Relaxed crystal structures

SrRu2S5 (I4/mcm), relaxed in r2SCAN:
{"group": "I4/mcm", "cell": {"a": 5.813, "c": 17.927}, "sites": [["Sr", "4b", 0, 0.5, 0.25], ["Ru", "8f", 0, 0, 0.0771], ["S", "4a", 0, 0, 0.25], ["S", "16l", 0.129, 0.629, 0.0838]]}

SrRu2S5 (Pca21), relaxed in r2SCAN:
{"group": "Pca2_1", "cell": {"a": 5.718, "b": 17.85, "c": 5.726}, "sites": [["Sr", "4a", 0.4966, 0.0805, 0.05], ["S", "4a", 0.5089, 0.0936, 0.5516], ["Ru", "4a", 0.4918, 0.2679, 0.4947], ["S", "4a", 0.3849, 0.2366, 0.1183], ["S", "4a", 0.6146, 0.2982, 0.8887], ["Ru", "4a", 0.5016, 0.4218, 0.01], ["S", "4a", 0.3893, 0.386, 0.3992], ["S", "4a", 0.614, 0.4573, 0.6245]]}

SrRu2S5 (C2/m), relaxed in r2SCAN:
{"group": "C2/m", "cell": {"a": 13.843, "b": 3.681, "c": 13.673, "beta": 108.06}, "sites": [["Sr", "4i", 0.4952, 0, 0.2489], ["Ru", "4i", 0.2281, 0, 0.0892], ["Ru", "4i", 0.2446, 0, 0.3807], ["S", "4i", 0.6378, 0, -0.0097], ["S", "4i", 0.6588, 0, 0.4391], ["S", "4i", 0.1405, 0, 0.2111], ["S", "4i", 0.8215, 0, 0.1832], ["S", "4i", 0.8379, 0, 0.3466]]}

SrRu2S5 (Cmc21), relaxed in r2SCAN:
{"group": "Cmc2_1", "cell": {"a": 88.09, "b": 5.71, "c": 5.714}, "sites": [["Sr", "4a", 0, 0.2492, 0.05], ["S", "4a", 0, 0.2509, 0.55], ["Sr", "8b", 0.0351, 0.2514, 0.5498], ["S", "8b", 0.0347, 0.2483, 0.0499], ["Sr", "8b", 0.0692, 0.2486, 0.0499], ["S", "8b", 0.071, 0.256, 0.5513], ["Ru", "8b", 0.1074, 0.2419, 0.4972], ["S", "8b", 0.101, 0.1348, 0.1208], ["S", "8b", 0.1136, 0.3642, 0.8913], ["Ru", "8b", 0.1386, 0.2511, 0.0129], ["S", "8b", 0.1313, 0.1392, 0.4015], ["S", "8b", 0.1457, 0.3638, 0.6266], ["Ru", "8b", 0.1704, 0.2497, 0.5136], ["S", "8b", 0.1632, 0.1374, 0.1266], ["S", "8b", 0.1775, 0.3625, 0.9017], ["Ru", "8b", 0.2022, 0.25, 0.0139], ["S", "8b", 0.1951, 0.1374, 0.4015], ["S", "8b", 0.2093, 0.3624, 0.6262], ["Ru", "8b", 0.2341, 0.25, 0.5139], ["S", "8b", 0.227, 0.1375, 0.1262], ["S", "8b", 0.2412, 0.3625, 0.9017]]}

SrRu2S5 (Pmn21), relaxed in r2SCAN:
{"group": "Pmn2_1", "cell": {"a": 3.687, "b": 87.337, "c": 4.516}, "sites": [["Sr", "2a", 0, -0.0174, 0.9], ["S", "2a", 0, 0.0174, 0.9], ["Sr", "2a", 0, 0.0521, 0.9], ["S", "2a", 0, -0.0521, 0.9], ["Sr", "2a", 0, -0.0868, 0.9001], ["S", "2a", 0, 0.0869, 0.9], ["Sr", "2a", 0, 0.1218, 0.9005], ["S", "2a", 0, -0.1213, 0.9002], ["Sr", "2a", 0, -0.1555, 0.9037], ["S", "2a", 0, 0.1576, 0.8982], ["Ru", "2a", 0, 0.1944, -0.0213], ["S", "2a", 0, -0.1876, 0.7743], ["S", "2a", 0, -0.2012, 0.1682], ["Ru", "2a", 0, -0.226, -0.0421], ["S", "2a", 0, 0.2182, 0.1586], ["S", "2a", 0, 0.2336, 0.7554], ["Ru", "2a", 0, 0.2582, -0.0434], ["S", "2a", 0, -0.2506, 0.7556], ["S", "2a", 0, -0.2658, 0.156], ["Ru", "2a", 0, -0.2904, -0.0436], ["S", "2a", 0, 0.2829, 0.1562], ["S", "2a", 0, 0.298, 0.7566], ["Ru", "2a", 0, 0.3227, -0.0436], ["S", "2a", 0, -0.3151, 0.7566], ["S", "2a", 0, -0.3302, 0.1561], ["Ru", "2a", 0, -0.3549, -0.0436], ["S", "2a", 0, 0.3474, 0.1561], ["S", "2a", 0, 0.3625, 0.7566], ["Ru", "2a", 0, 0.3872, -0.0436], ["S", "2a", 0, -0.3796, 0.7566], ["S", "2a", 0, -0.3947, 0.1561], ["Ru", "2a", 0, -0.4194, -0.0436], ["S", "2a", 0, 0.4118, 0.1561], ["S", "2a", 0, 0.427, 0.7566], ["Ru", "2a", 0, 0.4516, -0.0436], ["S", "2a", 0, -0.4441, 0.7566], ["S", "2a", 0, -0.4592, 0.1561], ["Ru", "2a", 0, -0.4839, -0.0436], ["S", "2a", 0, 0.4763, 0.1561], ["S", "2a", 0, 0.4914, 0.7566]]}

SrRu2S5 (P21), relaxed in r2SCAN:
{"group": "P2_1", "cell": {"a": 5.647, "b": 5.682, "c": 9.854, "beta": 79}, "sites": [["Sr", "2a", 0.2424, 0.1, 0.0071], ["S", "2a", 0.2282, 0.6012, 0.0944], ["Ru", "2a", 0.0486, 0.5304, 0.357], ["Ru", "2a", 0.5527, 1.029, 0.3678], ["S", "2a", 0.955, 0.1503, 0.2957], ["S", "2a", 0.6882, 0.6562, 0.2987], ["S", "2a", 0.1398, 0.9216, 0.4208], ["S", "2a", 0.4167, 0.4227, 0.4148]]}

SrRu2S5 (P-1), relaxed in r2SCAN:
{"group": "P-1", "cell": {"a": 5.747, "b": 5.688, "c": 17.917, "alpha": 97.33, "beta": 97.84, "gamma": 90.34}, "sites": [["Ru", "1a", 0, 0, 0], ["Ru", "1e", 0.5, 0.5, 0], ["S", "2i", 0.6268, 0.9027, 0.0346], ["S", "2i", 0.9035, 0.4022, 0.0371], ["Ru", "2i", 0.5671, 0.0587, 0.159], ["Ru", "2i", 0.0599, 0.5604, 0.1591], ["S", "2i", 0.4356, 0.4384, 0.1242], ["S", "2i", 0.1635, 0.9323, 0.1238], ["S", "2i", 0.6909, 0.6876, 0.1871], ["S", "2i", 0.9663, 0.191, 0.1969], ["Ru", "2i", 0.1278, 0.1641, 0.3192], ["S", "2i", 0.4802, 0.2162, 0.279], ["S", "2i", 0.1607, 0.7433, 0.3011], ["S", "2i", 0.7746, 0.2082, 0.3666], ["Sr", "2i", 0.6676, 0.7023, 0.3422], ["Sr", "2i", 0.2254, 0.736, 0.4706], ["S", "2i", 0.2588, 0.2364, 0.4744]]}

SrRu2S5 (Pca21), relaxed in r2SCAN:
{"group": "Pca2_1", "cell": {"a": 5.718, "b": 35.17, "c": 5.758}, "sites": [["Sr", "4a", 0.0019, 0.0443, -0.0004], ["Sr", "4a", 0.0021, 0.8706, 0], ["Ru", "4a", 0.0002, 0.4602, 0.6611], ["Ru", "4a", 0, 0.6195, 0.6612], ["Ru", "4a", 0.001, 0.6986, 0.1725], ["Ru", "4a", 0.0084, 0.7778, 0.539], ["S", "4a", 0.0023, 0.9572, 0.9995], ["S", "4a", 0.007, 0.1336, 0.9983], ["S", "4a", 0.1126, 0.3983, 0.5482], ["S", "4a", 0.1122, 0.5576, 0.5489], ["S", "4a", 0.1126, 0.4779, 0.2738], ["S", "4a", 0.1138, 0.6369, 0.2724], ["S", "4a", 0.1163, 0.318, 0.2808], ["S", "4a", 0.1135, 0.7163, 0.5434], ["S", "4a", 0.1163, 0.7916, 0.9137], ["S", "4a", 0.1185, 0.2365, 0.6547]]}
